Relaxed crystal structures

Ba2CdMnO4 (P3121), relaxed in r2SCAN+U:
{"group": "P3_121", "cell": {"a": 6.044, "c": 14.113}, "sites": [["Mn", "3a", 0.3887, 0, "1/3"], ["Cd", "3b", 0.392, 0, "5/6"], ["Ba", "6c", 0.3461, -0.0032, 0.584], ["O", "6c", 0.4096, 0.3146, 0.3867], ["O", "6c", 0.434, 0.34, 0.895]]}

Cu3Mn2TaO6 (C2/m), relaxed in HSE06:
{"group": "C2/m", "cell": {"a": 5.552, "b": 9.612, "c": 6.067, "beta": 107.95}, "sites": [["Ta", "2a", 0, 0, 0], ["Mn", "4g", 0, 0.3333, 0], ["Cu", "2d", 0, 0.5, 0.5], ["Cu", "4h", 0, 0.157, 0.5], ["O", "4i", 0.366, 0, 0.1828], ["O", "8j", 0.9091, 0.1528, 0.1823]]}

ZnMn3Sc8O16 (P-4m2), relaxed in HSE06:
{"group": "P-4m2", "cell": {"a": 6.228, "c": 8.808}, "sites": [["Zn", "1a", 0, 0, 0], ["Mn", "1c", 0.5, 0.5, 0.5], ["Mn", "2g", 0, 0.5, 0.2498], ["Sc", "4j", 0.249, 0, 0.3739], ["Sc", "4k", 0.2495, 0.5, 0.8764], ["O", "4j", 0.2681, 0, 0.1331], ["O", "4k", 0.2265, 0.5, 0.6378], ["O", "4k", 0.2738, 0.5, 0.114], ["O", "4j", 0.2275, 0, 0.6129]]}
